Relaxed structures from a DFT study of an O vacancy in amorphous In-Zn oxide (In:Zn = 5:1)

They can include metastable forms and reference structures, such as a clean host or a free molecule. Learned potentials proposed many of the starting structures, and made any amorphous part.

A periodic cell (In60O101Zn12, charge +2), relaxed in r2SCAN:
173
Lattice="13.3101 0 0 0 13.3101 0 0 0 13.3101" pbc="T T T"
O 12.115 12.602 0.023
In 13.003 10.423 0.16
O 6.716 0.251 0.387
In 5.718 2.136 0.449
In 9.867 2.524 0.423
O 3.634 2.332 0.509
O 2.93 12.746 0.455
In 7.906 5.117 0.674
Zn 11.123 6.666 0.694
O 8.129 9.014 0.844
O 0.247 1.803 0.942
In 13.26 3.863 0.927
In 3.355 5.428 1.021
O 9.663 11.873 1.014
In 6.142 9.886 1.154
In 2.157 1.151 1.314
O 7.708 3.1 1.254
O 1.363 10.005 1.339
O 4.073 9.591 1.455
In 9.993 9.894 1.479
O 9.479 6.093 1.728
O 11.239 3.489 1.824
In 8.106 13.038 1.79
O 6.671 6.219 1.928
O 2.566 7.251 1.898
O 9.943 1.042 2.02
In 3.023 11.351 1.951
In 11.436 12.764 1.978
O 11.989 10.688 2.154
O 6.975 11.359 2.387
O 12.026 6.717 2.515
O 5.435 1.861 2.608
O 1.018 4.625 2.584
In 8.05 7.649 2.636
O 1.364 12.272 2.834
O 4.176 4.894 2.862
In 0.799 6.693 2.99
O 6.053 8.767 3.063
O 9.734 8.763 3.145
In 10.702 5.006 3.186
In 7.503 2.721 3.29
In 3.912 8.263 3.257
O 2.18 1.829 3.354
In 0.432 10.384 3.358
O 4.345 11.842 3.568
O 12.216 0.361 3.684
O 7.614 0.671 3.655
In 10.957 2.086 3.673
In 4.01 3.007 3.656
In 5.952 5.688 3.785
In 5.474 0.241 3.988
O 9.3 3.484 4.066
O 2.487 9.575 4.097
In 11.289 7.956 4.247
O 13.299 8.487 4.165
In 6.391 10.56 4.212
In 0.884 3.431 4.308
In 0.892 0.094 4.477
O 12.148 3.762 4.461
O 6.199 3.779 4.552
O 7.592 6.843 4.604
O 1.829 6.497 4.805
O 4.696 6.987 4.906
O 9.707 11.72 4.922
O 10.686 6.03 4.998
O 13.176 11.472 5.167
O 4.636 1.672 5.349
O 10.209 1.115 5.416
O 2.741 3.709 5.357
In 3.34 11.14 5.368
O 6.445 12.337 5.406
In 8.38 13.266 5.596
Zn 6.217 8.083 5.74
In 11.435 12.613 5.665
O 0.61 1.83 5.764
In 1.547 8.282 5.813
O 7.434 9.678 5.833
O 4.943 9.872 5.776
O 2.395 12.938 5.874
In 3.367 5.616 6.006
O 10.2 8.463 5.958
Zn 9.354 2.925 6.054
Zn 11.833 4.923 6.242
In 8.942 6.58 6.22
In 2.708 1.671 6.32
In 9.331 10.311 6.43
In 6.023 2.9 6.502
O 7.807 1.774 6.579
O 2.027 10.146 6.741
Zn 0.009 10.451 6.941
O 8.103 4.645 7.028
O 10.907 3.389 7.129
O 13.191 8.29 7.158
In 6.203 11.035 7.202
Zn 12.394 1.959 7.252
O 4.889 4.583 7.263
O 2.677 7.054 7.378
O 7.072 7.318 7.387
O 11.391 10.703 7.396
O 8.225 11.949 7.435
O 11.999 0.086 7.501
O 13.294 5.132 7.489
O 4.475 12.168 7.598
O 10.404 6.435 7.808
In 11.142 8.469 7.894
O 3.277 1.825 8.252
In 6.522 5.533 8.351
In 2.595 11.393 8.362
O 5.898 2.018 8.511
O 9.218 9.397 8.454
Zn 7.794 1.451 8.557
In 9.69 4.579 8.562
In 0.445 6.798 8.596
O 0.147 2.244 8.873
O 0.547 10.991 8.902
In 4.716 0.353 9.035
In 3.638 7.961 8.973
Zn 12.986 4.044 9.113
In 12.006 12.081 9.112
Zn 4.386 3.386 9.154
In 7.475 8.382 9.151
O 3.828 9.951 9.23
O 6.667 10.335 9.246
In 8.642 11.389 9.478
O 8.667 2.908 9.583
O 8.236 5.708 9.73
O 8.57 0.219 9.806
In 1.829 1.654 9.824
O 5.464 7.334 9.777
O 12.224 8.435 9.775
O 2.782 12.914 9.829
O 11.137 3.821 9.902
O 1.784 7.731 9.932
O 5.651 4.595 10.042
O 2.947 3.304 10.446
O 13.279 5.556 10.389
O 10.654 10.994 10.394
In 10.25 1.867 10.541
In 0.714 9.462 10.5
O 11.614 0.262 10.676
O 5.596 12.702 10.665
In 5.05 10.653 10.817
In 7.461 3.916 11.03
O 8.594 8.527 10.957
In 10.706 8.84 11.121
Zn 8.675 6.621 11.427
In 11.363 4.879 11.643
In 5.103 6.09 11.561
In 7.322 0.246 11.658
O 0.412 11.162 11.667
O 8.334 11.546 11.679
O 1.43 0.918 11.751
O 6.518 2.246 11.81
In 2.239 12.262 11.832
O 3.169 10.379 11.886
In 1.111 6.319 11.968
O 10.503 6.844 12.057
O 7.098 5.865 12.224
In 10.316 12.26 12.151
O 9.394 0.955 12.34
Zn 3.222 3.404 12.277
Zn 7.89 9.746 12.274
In 12.813 1.036 12.366
O 11.599 2.738 12.353
O 9.241 4.174 12.448
O 0.715 8.375 12.438
O 5.977 9.704 12.405
O 3.314 6.949 12.451
O 4.745 4.584 12.992
O 11.096 9.644 13
O 1.774 4.625 13.126
O 12.569 5.56 13.215
In 2.672 8.817 13.301

A periodic cell (In60O101Zn12, charge +2), relaxed in HSE06:
173
Lattice="13.3101 0 0 0 13.3101 0 0 0 13.3101" pbc="T T T"
O 12.091 12.616 0.006
In 13.004 10.416 0.168
O 6.745 0.239 0.376
O 3.698 2.321 0.421
In 9.867 2.514 0.425
In 5.758 2.104 0.453
O 2.838 12.774 0.479
In 7.926 5.115 0.676
Zn 11.126 6.655 0.711
O 0.29 1.856 0.881
O 8.13 9.025 0.861
In 13.273 3.891 0.956
In 3.38 5.477 1.012
O 9.663 11.859 1.019
In 6.137 9.881 1.165
In 2.198 1.24 1.267
O 7.699 3.108 1.268
O 1.359 9.995 1.337
O 4.065 9.604 1.469
In 10.001 9.888 1.472
O 9.494 6.071 1.742
O 11.247 3.473 1.825
In 8.106 13.014 1.791
O 6.71 6.214 1.941
O 2.575 7.237 1.943
In 3.008 11.364 1.935
O 9.941 1.032 2.008
In 11.426 12.756 1.962
O 11.998 10.698 2.144
O 6.958 11.356 2.39
O 12.05 6.686 2.541
O 5.424 1.84 2.6
O 1.008 4.626 2.61
In 8.062 7.647 2.644
O 4.211 4.871 2.824
O 1.386 12.18 2.928
In 0.815 6.684 3.034
O 9.767 8.731 3.113
O 6.048 8.769 3.064
In 10.721 4.987 3.193
O 2.202 1.852 3.307
In 7.517 2.707 3.29
In 3.915 8.273 3.261
In 0.419 10.354 3.375
O 12.22 0.358 3.649
O 7.608 0.664 3.639
In 4.023 3.01 3.645
O 4.34 11.835 3.554
In 10.961 2.07 3.663
In 5.966 5.675 3.773
In 5.464 0.231 3.969
O 9.316 3.462 4.053
O 2.48 9.519 4.14
O 13.285 8.48 4.186
In 6.36 10.565 4.21
In 0.903 3.406 4.299
In 11.289 7.933 4.253
In 0.87 0.062 4.489
O 12.167 3.732 4.459
O 6.223 3.77 4.538
O 7.601 6.839 4.609
O 1.797 6.479 4.856
O 4.706 6.965 4.874
O 9.691 11.719 4.945
O 10.693 6.016 5.003
O 13.136 11.477 5.18
O 4.641 1.669 5.325
O 2.758 3.707 5.345
In 3.311 11.125 5.343
O 10.204 1.095 5.394
O 6.439 12.347 5.389
In 8.366 13.267 5.587
O 0.64 1.809 5.74
Zn 6.225 8.068 5.731
In 11.412 12.605 5.671
O 7.411 9.685 5.82
O 4.933 9.902 5.771
O 2.416 12.938 5.832
In 1.556 8.268 5.861
O 10.186 8.468 5.947
Zn 9.368 2.915 6.048
In 3.383 5.617 5.998
Zn 11.854 4.894 6.233
In 8.954 6.579 6.221
In 2.724 1.654 6.298
In 9.298 10.307 6.426
In 6.011 2.871 6.482
O 7.806 1.777 6.569
O 2.013 10.168 6.751
O 8.141 4.664 7.031
Zn 13.303 10.456 6.953
O 10.912 3.384 7.135
O 4.925 4.567 7.239
O 13.179 8.303 7.178
In 6.192 11.053 7.186
Zn 12.407 1.939 7.27
O 2.788 7.102 7.334
O 7.059 7.314 7.409
O 11.366 10.697 7.413
O 8.201 11.947 7.426
O 11.986 0.071 7.498
O 13.264 5.176 7.53
O 4.473 12.153 7.63
O 10.373 6.474 7.832
In 11.108 8.497 7.886
O 3.275 1.8 8.228
In 6.559 5.508 8.331
O 9.183 9.416 8.444
In 2.595 11.376 8.38
O 5.887 1.999 8.493
Zn 7.793 1.46 8.56
In 9.711 4.586 8.561
In 0.33 6.829 8.659
O 0.17 2.264 8.866
O 0.529 11.004 8.919
In 4.705 0.345 9.037
In 3.628 7.974 8.983
Zn 4.406 3.389 9.138
Zn 12.995 4.056 9.133
In 7.442 8.41 9.145
In 11.982 12.077 9.11
O 6.643 10.349 9.237
O 3.78 9.953 9.309
In 8.622 11.389 9.472
O 8.689 2.897 9.591
O 8.244 5.657 9.74
O 8.532 0.197 9.803
In 1.841 1.651 9.805
O 5.448 7.379 9.811
O 12.187 8.433 9.776
O 2.776 12.909 9.825
O 11.138 3.848 9.913
O 1.749 7.764 9.876
O 5.668 4.62 10.024
O 2.968 3.279 10.422
O 13.283 5.569 10.431
O 10.648 10.991 10.404
In 0.677 9.464 10.489
In 10.257 1.89 10.565
O 11.591 0.267 10.659
O 5.583 12.716 10.675
In 5.048 10.676 10.842
O 8.587 8.525 10.94
In 7.468 3.919 11.024
In 10.691 8.834 11.142
Zn 8.673 6.618 11.406
In 7.321 0.246 11.644
In 5.129 6.132 11.55
O 1.391 0.901 11.7
In 11.35 4.876 11.661
O 0.432 11.134 11.69
O 8.341 11.543 11.673
O 6.55 2.255 11.824
In 2.225 12.277 11.831
In 1.11 6.33 12
O 3.219 10.454 11.967
O 10.497 6.833 12.056
In 10.301 12.288 12.128
Zn 3.254 3.467 12.247
O 7.112 5.856 12.232
O 9.385 0.955 12.333
O 11.564 2.709 12.326
Zn 7.888 9.741 12.275
In 12.805 1.04 12.357
O 3.317 7 12.45
O 0.735 8.374 12.418
O 5.983 9.73 12.422
O 9.245 4.162 12.467
O 4.727 4.66 12.961
O 11.126 9.578 13.027
O 1.791 4.663 13.15
O 12.558 5.54 13.22
In 2.679 8.853 13.286

A periodic cell (In60O101Zn12), relaxed in r2SCAN:
173
Lattice="13.3101 0 0 0 13.3101 0 0 0 13.3101" pbc="T T T"
O 12.528 5.442 0.02
O 4.363 7.219 0.036
O 10.95 9.497 0.014
O 1.969 4.748 0.059
O 12.125 12.691 0.116
In 2.557 8.688 0.263
In 12.751 10.532 0.367
O 2.786 12.619 0.376
O 6.659 0.34 0.519
In 9.89 2.483 0.529
O 0.526 1.964 0.595
In 5.68 2.254 0.573
In 7.968 5.114 0.786
Zn 11.17 6.726 0.759
In 5.783 8.659 0.792
O 7.972 8.785 0.774
O 9.674 11.983 0.932
O 3.564 2.246 1.044
In 0.026 3.896 1.097
In 3.625 5.565 1.233
O 7.745 3.095 1.317
O 1.162 9.991 1.375
In 2.025 0.911 1.509
O 4.021 9.594 1.524
In 9.531 10.066 1.667
O 9.51 6.075 1.845
In 8.072 13.048 1.879
O 11.29 3.437 1.953
In 2.995 11.324 2.022
O 6.664 6.126 2.055
In 11.368 12.826 2.062
O 9.856 1.063 2.157
O 2.578 7.298 2.172
O 11.87 10.804 2.371
O 12.04 6.753 2.615
O 7.795 11.14 2.648
O 1.329 12.481 2.72
O 5.525 1.961 2.774
O 0.968 4.646 2.783
In 8.047 7.594 2.758
O 6.08 8.674 2.944
O 4.185 4.845 3.086
In 0.799 6.728 3.142
O 9.709 8.743 3.202
In 10.763 5.033 3.272
In 7.518 2.739 3.36
In 0.371 10.434 3.441
O 4.537 11.94 3.444
O 12.304 0.601 3.527
O 1.949 1.884 3.464
In 3.799 2.899 3.531
In 3.916 8.481 3.522
O 7.641 0.696 3.785
In 10.931 2.113 3.819
O 2.431 10.049 3.824
In 5.986 5.62 3.966
In 6.361 10.577 4.003
In 5.485 0.33 4.143
O 9.323 3.495 4.155
In 11.292 8.02 4.325
O 0.015 8.521 4.33
In 0.788 0.163 4.494
In 0.821 3.514 4.538
O 12.095 3.825 4.625
O 7.592 6.872 4.722
O 6.453 3.796 4.772
O 4.688 6.951 4.946
O 1.689 6.36 5.01
O 10.668 6.101 5.089
O 9.746 11.764 5.076
O 4.755 9.671 5.199
O 13.152 11.575 5.245
O 4.556 1.718 5.431
In 3.348 11.207 5.379
O 6.446 12.313 5.439
O 2.708 3.647 5.494
O 10.416 1.084 5.645
O 2.461 13.031 5.619
In 8.42 0.021 5.68
Zn 6.162 8.048 5.82
O 0.47 1.842 5.925
O 7.208 9.744 5.89
In 3.438 5.554 6.048
O 10.144 8.535 6.043
Zn 9.077 3.229 6.131
In 11.434 12.487 6.054
In 1.44 8.005 6.212
Zn 11.784 4.976 6.348
In 2.616 1.643 6.43
In 8.961 6.661 6.354
In 9.14 10.309 6.419
In 5.885 2.874 6.629
O 1.967 10.02 6.632
O 7.757 1.817 6.672
Zn 11.941 1.914 6.964
Zn 0.012 10.391 7.028
O 10.757 3.446 7.143
O 5.065 4.703 7.18
O 8.221 4.766 7.152
In 6.238 11.129 7.231
O 12.975 8.265 7.253
O 2.911 7.007 7.398
O 7.141 7.359 7.455
O 11.415 10.795 7.528
O 4.308 11.869 7.485
O 8.221 12.037 7.483
O 13.18 5.032 7.68
O 12.09 0.166 7.797
O 10.556 6.503 7.967
In 10.99 8.658 8.049
O 2.864 1.289 8.403
In 6.53 5.559 8.483
O 9.073 9.501 8.464
In 2.654 10.781 8.472
Zn 7.694 1.408 8.644
O 5.732 1.777 8.598
In 9.763 4.617 8.691
In 13.095 6.753 8.842
O 0.578 10.834 8.991
In 4.454 0.111 9.092
Zn 13.093 3.811 9.232
In 3.517 7.412 9.342
In 7.292 8.465 9.259
O 3.976 9.423 9.255
O 6.607 10.447 9.252
In 12.154 12.027 9.361
O 8.626 2.899 9.604
O 1.44 7.738 9.647
In 8.606 11.415 9.554
O 5.666 7.141 9.827
O 8.573 0.231 9.878
In 1.619 2.105 9.881
O 11.188 3.666 9.942
O 8.34 5.673 9.869
O 12.048 8.418 9.927
O 3.173 12.037 10.066
O 5.819 4.443 10.159
Zn 5.048 2.7 10.298
O 13.118 5.404 10.533
O 10.61 10.969 10.514
In 10.151 1.808 10.585
O 5.657 12.68 10.654
O 11.508 0.221 10.762
In 0.778 9.288 10.764
In 4.816 10.635 10.804
O 3.196 6.011 10.888
O 3.33 2.449 11.028
O 8.536 8.612 11.015
O 1.105 0.468 11.146
In 7.633 3.954 11.155
In 10.636 8.869 11.366
Zn 8.628 6.726 11.51
In 11.342 4.788 11.75
In 5.114 5.904 11.689
O 0.106 10.97 11.747
O 8.279 11.586 11.749
In 7.237 0.224 11.76
O 6.435 2.258 11.8
In 1.295 6.049 11.828
In 2.025 12.033 11.839
O 2.806 10.02 11.864
O 10.474 6.803 12.158
In 10.263 12.332 12.197
In 12.843 1.039 12.302
O 5.863 9.655 12.275
O 9.269 0.987 12.412
O 11.508 2.634 12.393
O 7.131 5.851 12.362
Zn 7.756 9.85 12.357
O 0.902 7.958 12.523
O 9.287 4.145 12.557
Zn 3.134 3.277 12.712
O 4.85 4.325 13.237

A periodic cell (In60O101Zn12), relaxed in HSE06:
173
Lattice="13.3101 0 0 0 13.3101 0 0 0 13.3101" pbc="T T T"
O 12.523 5.397 0.032
O 1.984 4.75 0.081
O 4.383 7.236 0.058
O 12.102 12.703 0.105
In 2.547 8.698 0.282
In 12.738 10.559 0.371
O 2.776 12.6 0.384
O 6.685 0.34 0.509
In 9.894 2.473 0.526
O 0.526 1.963 0.611
In 5.687 2.231 0.566
In 7.963 5.096 0.794
Zn 11.159 6.654 0.781
In 5.764 8.703 0.798
O 7.945 8.804 0.772
O 3.603 2.181 0.923
O 9.664 11.992 0.944
In 0.032 3.884 1.124
In 3.643 5.574 1.229
O 7.717 3.091 1.33
O 1.135 9.987 1.374
In 2.059 0.928 1.49
O 3.998 9.601 1.538
In 9.495 10.077 1.644
O 9.504 6.039 1.858
In 8.066 13.044 1.884
O 11.283 3.426 1.962
In 2.982 11.33 2.034
In 11.365 12.839 2.05
O 6.687 6.11 2.074
O 9.849 1.062 2.151
O 2.572 7.294 2.183
O 11.88 10.834 2.363
O 12.041 6.716 2.629
In 8.037 7.592 2.747
O 7.776 11.146 2.659
O 1.346 12.506 2.705
O 5.49 1.941 2.784
O 0.933 4.655 2.813
O 6.067 8.675 2.938
O 4.198 4.837 3.067
O 9.715 8.723 3.139
In 0.798 6.734 3.17
In 10.765 5.008 3.286
O 2.005 1.907 3.441
In 7.501 2.725 3.362
In 0.355 10.418 3.437
O 4.538 11.938 3.444
O 12.318 0.622 3.489
In 3.898 8.475 3.525
In 3.838 2.923 3.622
O 7.626 0.692 3.784
In 10.925 2.1 3.813
O 2.409 10.053 3.823
In 5.988 5.622 3.963
In 6.335 10.58 4
In 5.468 0.323 4.151
O 9.311 3.466 4.154
In 11.266 8.003 4.301
O 13.282 8.518 4.307
In 0.788 0.15 4.469
In 0.822 3.467 4.516
O 12.099 3.797 4.64
O 6.414 3.783 4.749
O 7.595 6.874 4.715
O 4.697 6.939 4.946
O 1.75 6.437 5.01
O 10.657 6.091 5.079
O 9.727 11.749 5.107
O 4.728 9.668 5.172
O 13.15 11.587 5.226
In 3.327 11.192 5.374
O 6.437 12.317 5.437
O 4.559 1.72 5.454
O 2.694 3.658 5.51
O 10.422 1.052 5.62
O 2.476 13.028 5.58
In 8.411 0.012 5.674
Zn 6.17 8.041 5.811
O 0.492 1.812 5.897
O 7.173 9.758 5.898
O 10.127 8.534 6.015
Zn 9.081 3.222 6.133
In 3.451 5.558 6.065
In 11.426 12.449 6.053
In 8.952 6.646 6.347
In 1.463 8 6.274
In 2.611 1.619 6.427
Zn 11.775 4.978 6.364
In 9.111 10.29 6.421
In 5.899 2.874 6.636
O 7.756 1.808 6.668
O 1.975 10.017 6.654
Zn 11.919 1.884 6.937
Zn 0.018 10.383 7.05
O 10.758 3.436 7.152
O 5.086 4.697 7.182
O 8.212 4.753 7.156
In 6.237 11.151 7.237
O 12.982 8.258 7.258
O 2.931 6.985 7.431
O 7.147 7.351 7.457
O 11.425 10.774 7.52
O 4.309 11.866 7.503
O 8.209 12.034 7.481
O 13.156 5.091 7.711
O 12.068 0.141 7.779
O 10.492 6.505 7.934
In 10.983 8.635 8.019
O 2.852 1.259 8.39
O 9.08 9.501 8.45
In 6.538 5.563 8.493
In 2.654 10.789 8.491
O 5.73 1.772 8.592
Zn 7.698 1.412 8.652
In 9.758 4.613 8.688
In 13.127 6.788 8.886
O 0.585 10.869 8.999
In 4.45 0.113 9.092
Zn 13.099 3.842 9.243
In 7.304 8.471 9.241
O 6.621 10.443 9.243
O 3.977 9.444 9.277
In 12.136 12.024 9.345
In 3.535 7.436 9.361
In 8.607 11.421 9.546
O 8.649 2.886 9.623
O 1.461 7.819 9.608
O 5.682 7.152 9.824
O 8.567 0.222 9.88
In 1.615 2.095 9.866
O 8.35 5.65 9.876
O 12.02 8.408 9.907
O 11.182 3.703 9.956
O 3.178 12.041 10.082
O 5.841 4.46 10.168
Zn 5.064 2.718 10.287
O 10.602 10.985 10.492
In 10.167 1.81 10.602
O 13.151 5.43 10.56
O 5.658 12.688 10.643
O 11.517 0.223 10.754
In 0.83 9.301 10.807
In 4.822 10.656 10.803
O 3.212 6.066 10.912
O 3.322 2.515 10.967
O 8.543 8.599 10.999
O 1.131 0.497 11.191
In 7.645 3.948 11.159
In 10.638 8.873 11.352
Zn 8.644 6.714 11.507
In 5.132 5.912 11.7
O 8.286 11.584 11.739
In 7.246 0.221 11.751
O 6.447 2.257 11.799
In 11.351 4.787 11.755
O 0.123 10.965 11.767
In 2.028 12.044 11.848
In 1.324 6.028 11.859
O 2.79 10.023 11.874
O 10.489 6.805 12.171
In 10.26 12.322 12.193
In 12.845 1.041 12.309
O 5.845 9.705 12.293
Zn 7.742 9.84 12.326
O 9.28 0.98 12.407
O 11.502 2.619 12.385
O 7.149 5.837 12.368
O 0.938 7.936 12.518
O 9.287 4.129 12.575
Zn 3.157 3.289 12.682
O 4.851 4.35 13.229
O 10.917 9.599 13.267

A periodic cell (In60O101Zn12), relaxed in r2SCAN:
173
Lattice="13.3101 0 0 0 13.3101 0 0 0 13.3101" pbc="T T T"
O 1.912 4.691 0.048
O 12.556 5.478 0.02
O 12.102 12.664 0.131
In 2.607 8.714 0.218
In 12.773 10.554 0.345
O 6.629 0.356 0.533
O 2.901 12.607 0.481
In 5.668 2.273 0.581
In 9.826 2.516 0.557
In 7.887 5.13 0.778
Zn 11.121 6.678 0.82
O 8.04 8.81 0.843
O 0.265 1.903 0.885
In 5.808 8.474 0.893
O 9.641 12.048 0.965
O 3.458 2.275 1.052
In 13.29 3.928 1.171
In 3.591 5.587 1.157
O 7.715 3.108 1.347
O 1.178 9.981 1.343
In 1.941 0.864 1.45
O 4.048 9.489 1.611
In 9.532 10.146 1.728
O 9.45 6.051 1.862
O 6.583 6.329 1.899
In 8.052 13.132 1.926
O 11.232 3.485 1.959
O 2.487 7.281 1.983
In 3.013 11.259 2.061
In 11.376 12.838 2.084
O 9.886 1.079 2.167
O 11.86 10.808 2.35
O 12.009 6.71 2.623
O 7.789 11.228 2.702
O 1.249 12.457 2.701
O 5.421 2.033 2.766
In 8.092 7.636 2.765
O 0.961 4.699 2.857
O 4.164 4.908 3.02
O 6.142 8.686 3.028
In 0.799 6.808 3.111
O 9.77 8.766 3.203
In 3.635 2.972 3.292
In 10.688 5.027 3.318
O 1.88 1.844 3.448
In 0.352 10.428 3.426
O 4.52 11.947 3.45
In 7.367 2.971 3.474
In 3.812 8.347 3.63
O 12.131 0.432 3.819
O 7.539 0.859 3.775
In 10.842 2.105 3.836
In 6.149 5.436 3.834
O 2.408 10.062 3.834
In 6.3 10.584 3.972
In 5.418 0.379 4.107
O 9.298 3.535 4.222
O 13.295 8.518 4.271
In 11.3 8.012 4.361
In 0.816 0.112 4.507
In 0.767 3.431 4.517
O 12.064 3.749 4.608
O 7.741 6.763 4.659
O 2.213 6.943 4.735
O 4.95 6.846 4.859
O 9.684 11.781 5.019
O 10.773 6.074 5.143
O 4.722 9.638 5.236
O 13.134 11.558 5.25
O 4.621 1.827 5.417
O 2.677 3.749 5.378
In 3.348 11.188 5.393
O 6.358 12.327 5.427
O 10.103 1.145 5.595
O 2.545 13.059 5.592
In 8.288 13.307 5.628
Zn 6.345 7.974 5.687
O 7.238 9.73 5.843
In 11.373 12.663 5.824
O 0.555 1.801 5.94
In 3.583 5.587 5.889
O 10.095 8.494 6.048
Zn 9.27 2.994 6.225
In 2.668 1.714 6.347
Zn 11.839 4.859 6.338
In 9.038 6.583 6.338
In 1.549 8.063 6.342
In 9.179 10.339 6.41
O 7.683 1.803 6.725
O 1.966 10.097 6.691
In 5.786 2.67 6.916
Zn 13.237 10.426 6.943
O 5.226 4.632 7.005
O 8.344 4.69 7.118
O 12.949 8.299 7.129
In 6.218 11.024 7.186
O 10.938 3.345 7.267
Zn 12.407 1.942 7.43
O 3.025 6.929 7.353
O 7.226 7.297 7.412
O 11.295 10.764 7.452
O 4.324 11.815 7.544
O 8.144 12.011 7.485
O 13.303 5.1 7.573
O 11.962 0.09 7.669
In 10.966 8.673 8.025
O 10.681 6.501 8.056
O 3.246 1.496 8.265
In 6.572 5.523 8.416
O 9.042 9.482 8.464
In 2.546 10.909 8.538
Zn 7.842 1.321 8.648
In 9.799 4.599 8.688
O 5.876 1.653 8.793
In 13.032 6.781 8.756
O 0.438 10.868 8.94
In 4.576 0.001 9.049
O 0.239 2.196 9.037
Zn 13.029 3.972 9.205
In 7.327 8.392 9.232
In 11.973 12.027 9.234
In 3.479 7.469 9.308
O 6.567 10.362 9.255
O 1.403 7.905 9.36
O 3.835 9.534 9.356
O 8.678 2.851 9.622
In 8.544 11.354 9.563
O 5.625 7.133 9.731
O 8.338 5.662 9.836
In 1.904 1.41 9.887
O 12.014 8.441 9.923
O 2.728 12.554 9.882
O 8.538 0.14 9.95
O 11.16 3.76 10.026
O 5.819 4.414 10.084
Zn 5.042 2.672 10.341
O 13.134 5.478 10.501
O 10.562 10.978 10.491
In 0.626 9.305 10.619
In 10.208 1.841 10.656
O 11.54 0.218 10.773
O 3.134 6.074 10.847
O 5.501 12.543 10.771
In 4.945 10.461 10.906
O 3.281 2.537 10.955
O 8.53 8.576 11.012
In 7.625 3.927 11.126
In 10.598 8.876 11.37
Zn 8.617 6.692 11.507
In 5.079 5.899 11.606
O 1.301 0.644 11.734
In 7.203 0.176 11.785
O 6.422 2.229 11.802
In 11.319 4.842 11.789
O 0.249 10.972 11.763
O 8.229 11.532 11.781
In 1.268 6.046 11.871
In 2.127 12.04 11.93
O 3.066 10.184 11.96
O 10.454 6.833 12.216
In 10.228 12.297 12.215
O 7.09 5.811 12.298
O 5.946 9.398 12.325
O 9.264 0.983 12.431
In 12.769 1.062 12.405
O 11.47 2.666 12.416
O 0.992 8.037 12.356
Zn 7.796 9.788 12.445
O 9.25 4.171 12.562
Zn 3.088 3.247 12.676
O 4.812 4.294 13.18
O 10.909 9.689 13.238
O 4.33 7.188 13.257
